Relaxed structures from a DFT study of the ligand transfer Cl* + Hacac → acac* + HCl, which hands acac to a top Mg atom (originally bonded to 5 Cl) on MgCl2(10-14)

They can include metastable forms and reference structures, such as a clean host or a free molecule. Learned potentials proposed many of the starting structures, and made any amorphous part.

A slab (C5Cl48H8Mg24O2), relaxed in r2SCAN+rVV10 with the first 18 atoms held:
87
Lattice="13.0282 0 0 -5.1109 11.9838 0 0 0 27.5" pbc="T T F"
Cl 9.892 1.832 6.002
Cl 6.869 3.83 6.003
Cl 3.846 5.826 6.003
Cl 0.823 7.823 6.002
Cl -2.2 9.82 6
Cl 7.805 11.818 6
Cl 5.068 1.102 6.438
Cl 2.045 3.099 6.439
Cl -0.978 5.096 6.438
Cl 9.027 7.093 6.437
Cl 6.004 9.091 6.437
Cl 2.981 11.088 6.437
Mg 7.574 1.609 6.532
Mg 4.551 3.606 6.533
Mg 1.528 5.603 6.533
Mg -1.496 7.6 6.531
Mg 8.51 9.597 6.531
Mg 5.486 11.595 6.531
Mg 4.963 0.942 8.923
Mg 1.932 2.928 8.92
Mg -1.089 4.92 8.917
Mg 8.911 6.921 8.911
Mg 5.894 8.927 8.917
Mg 2.876 10.931 8.924
Cl 2.512 0.505 8.975
Cl 7.435 1.396 8.964
Cl -0.518 2.496 8.979
Cl 4.407 3.388 8.96
Cl 9.48 4.487 8.959
Cl 1.385 5.381 8.956
Cl 6.452 6.502 8.964
Cl -1.642 7.376 8.953
Cl 3.438 8.504 8.975
Cl 8.364 9.38 8.953
Cl 0.422 10.5 8.979
Cl 5.344 11.381 8.959
Cl 4.896 0.845 11.442
Cl 1.877 2.835 11.436
Cl -1.142 4.842 11.411
Cl 8.854 6.843 11.4
Cl 5.831 8.835 11.434
Cl 2.814 10.83 11.442
Mg 2.453 0.419 11.489
Mg -0.592 2.414 11.502
Cl 6.925 3.989 11.546
Mg 9.408 4.372 11.453
Cl 3.918 5.967 11.471
Mg 6.411 6.408 11.478
Cl 0.904 7.954 11.477
Mg 3.382 8.419 11.488
Cl -2.104 9.939 11.476
Mg 0.369 10.418 11.492
Cl 7.909 11.933 11.47
Cl 10.015 1.956 11.614
Cl 9.388 4.44 13.871
Mg 3.787 5.768 13.885
Mg 0.776 7.764 13.896
Mg -2.234 9.744 13.895
Mg 7.774 11.732 13.886
Cl 2.365 0.246 13.991
Cl -0.56 2.268 13.991
Cl 6.28 6.349 13.982
Cl 3.269 8.263 13.992
Cl 0.263 10.254 13.988
Mg 6.884 3.858 14.063
Cl 7.528 1.551 14.201
Mg 9.93 1.861 14.206
Cl 4.522 3.605 14.527
Cl 1.467 5.547 14.484
Cl -1.525 7.542 14.535
Cl 8.486 9.509 14.479
Cl 5.5 11.538 14.513
H 8.255 3.066 16.138
O 9.802 2.529 16.177
O 7.618 3.839 16.268
H -0.709 3.941 16.401
H 7.531 6.618 16.411
C 10.339 3.424 16.895
C 8.279 4.742 16.998
H -0.868 2.346 17.134
C -1.229 3.371 17.18
C 7.522 5.973 17.297
C 9.575 4.52 17.383
H 6.48 5.74 17.518
H 10.064 5.27 17.987
H -0.993 3.827 18.14
H 7.974 6.519 18.122

A slab (C5Cl48H8Mg24O2), relaxed in r2SCAN+rVV10 with the first 18 atoms held:
87
Lattice="13.0282 0 0 -5.1109 11.9838 0 0 0 27.5" pbc="T T F"
Cl 9.892 1.832 6.002
Cl 6.869 3.83 6.003
Cl 3.846 5.826 6.003
Cl 0.823 7.823 6.002
Cl -2.2 9.82 6
Cl 7.805 11.818 6
Cl 5.068 1.102 6.438
Cl 2.045 3.099 6.439
Cl -0.978 5.096 6.438
Cl 9.027 7.093 6.437
Cl 6.004 9.091 6.437
Cl 2.981 11.088 6.437
Mg 7.574 1.609 6.532
Mg 4.551 3.606 6.533
Mg 1.528 5.603 6.533
Mg -1.496 7.6 6.531
Mg 8.51 9.597 6.531
Mg 5.486 11.595 6.531
Mg 4.963 0.939 8.919
Mg 1.929 2.927 8.919
Mg -1.09 4.927 8.926
Mg 8.914 6.92 8.917
Mg 5.896 8.932 8.917
Mg 2.876 10.93 8.922
Cl 2.513 0.506 8.967
Cl 7.436 1.395 8.961
Cl -0.527 2.504 8.985
Cl 4.405 3.387 8.956
Cl 9.49 4.494 8.983
Cl 1.381 5.381 8.957
Cl 6.457 6.508 8.963
Cl -1.642 7.379 8.956
Cl 3.442 8.506 8.97
Cl 8.366 9.378 8.954
Cl 0.424 10.5 8.972
Cl 5.344 11.385 8.96
Cl 4.899 0.842 11.438
Cl 1.88 2.834 11.427
Cl 6.935 3.971 11.428
Cl -1.145 4.844 11.445
Cl 3.915 5.963 11.444
Cl 8.848 6.84 11.422
Cl 5.83 8.835 11.436
Cl -2.101 9.938 11.446
Cl 2.81 10.831 11.44
Cl 7.907 11.933 11.438
Mg 2.449 0.415 11.482
Mg -0.591 2.407 11.503
Mg 9.425 4.398 11.501
Mg 6.399 6.416 11.478
Cl 0.907 7.95 11.456
Mg 3.382 8.418 11.483
Mg 0.367 10.41 11.485
Cl 9.995 1.984 11.641
Mg 6.794 3.745 13.842
Mg 3.779 5.743 13.862
Mg 0.774 7.746 13.873
Mg -2.251 9.723 13.863
Mg 7.755 11.713 13.854
Cl 2.361 0.224 13.972
Cl -0.535 2.242 13.97
Cl 9.244 4.395 13.965
Cl 6.259 6.26 13.966
Cl 3.265 8.245 13.976
Cl 0.252 10.232 13.979
Mg 9.934 1.876 14.222
Cl 7.51 1.549 14.367
Cl 4.475 3.527 14.414
Cl 8.466 9.489 14.407
Cl 5.464 11.519 14.415
Cl 1.465 5.529 14.465
Cl -1.537 7.508 14.458
H -1.841 4.705 15.903
O 10.038 2.276 16.198
H -0.635 3.559 16.428
C -1.532 4.089 16.751
H 8.823 1.456 17.002
C 10.421 3.11 17.075
H -1.298 4.732 17.596
O 8.329 1.349 17.86
C 9.823 3.109 18.359
C 8.807 2.241 18.694
H 10.161 3.82 19.097
H 7.078 2.392 19.898
C 8.149 2.227 20.024
H 8.267 1.242 20.479
H 8.562 2.986 20.683

A slab (C5Cl47H7Mg24O2), relaxed in r2SCAN+rVV10 with the first 18 atoms held:
85
Lattice="13.0282 0 0 -5.1109 11.9838 0 0 0 27.5" pbc="T T F"
Cl 9.892 1.832 6.002
Cl 6.869 3.83 6.003
Cl 3.846 5.826 6.003
Cl 0.823 7.823 6.002
Cl -2.2 9.82 6
Cl 7.805 11.818 6
Cl 5.068 1.102 6.438
Cl 2.045 3.099 6.439
Cl -0.978 5.096 6.438
Cl 9.027 7.093 6.437
Cl 6.004 9.091 6.437
Cl 2.981 11.088 6.437
Mg 7.574 1.609 6.532
Mg 4.551 3.606 6.533
Mg 1.528 5.603 6.533
Mg -1.496 7.6 6.531
Mg 8.51 9.597 6.531
Mg 5.486 11.595 6.531
Mg 4.963 0.941 8.919
Mg 1.934 2.932 8.915
Mg -1.093 4.931 8.926
Mg 8.915 6.916 8.926
Cl 3.442 8.498 8.941
Mg 5.897 8.929 8.916
Mg 2.876 10.929 8.916
Cl 2.505 0.512 8.981
Cl 7.441 1.392 8.961
Cl -0.52 2.512 9.003
Cl 4.412 3.388 8.953
Cl 9.494 4.49 9.014
Cl 1.382 5.385 8.953
Cl 6.462 6.506 8.972
Cl -1.647 7.384 8.953
Cl 8.362 9.38 8.959
Cl 0.422 10.503 8.962
Cl 5.346 11.381 8.963
Cl 4.912 0.847 11.433
Cl 1.908 2.859 11.419
Cl -1.135 4.879 11.442
Cl 3.925 5.931 11.413
Cl 8.847 6.846 11.436
Cl 0.872 7.946 11.405
Mg 3.347 8.372 11.434
Cl 5.803 8.824 11.442
Cl -2.116 9.972 11.444
Cl 2.813 10.803 11.428
Mg 2.452 0.44 11.501
Mg -0.557 2.461 11.523
Cl 6.967 3.959 11.451
Mg 6.407 6.399 11.49
Mg 0.36 10.413 11.474
Cl 7.885 11.974 11.523
Mg 9.446 4.4 11.553
Cl 10.056 1.972 11.706
Mg 3.778 5.668 13.825
Mg 0.711 7.687 13.817
Mg 6.879 3.678 13.867
Cl 3.197 8.193 13.916
Mg -2.236 9.789 13.861
Cl 2.406 0.297 13.988
Cl -0.46 2.391 13.986
Cl 9.277 4.397 14.011
Cl 6.237 6.257 13.968
Cl 0.265 10.22 13.96
Mg 7.747 11.901 13.951
Cl 7.642 1.468 14.295
Mg 10.076 1.922 14.309
Cl 4.544 3.475 14.403
Cl 1.456 5.479 14.379
Cl -1.598 7.541 14.399
Cl 8.459 9.637 14.386
O 10.966 0.025 14.714
H 5.558 9.471 14.689
C 5.501 9.847 15.708
C 5.358 11.333 15.728
H 4.669 9.376 16.227
H 6.423 9.555 16.217
O 10.106 2.223 16.253
C 4.768 11.925 16.827
C 9.804 1.333 17.087
H 4.408 11.257 17.597
H 8.3 2.157 18.319
C 9.325 1.793 18.431
H 9.931 2.636 18.758
H 9.334 1.004 19.18
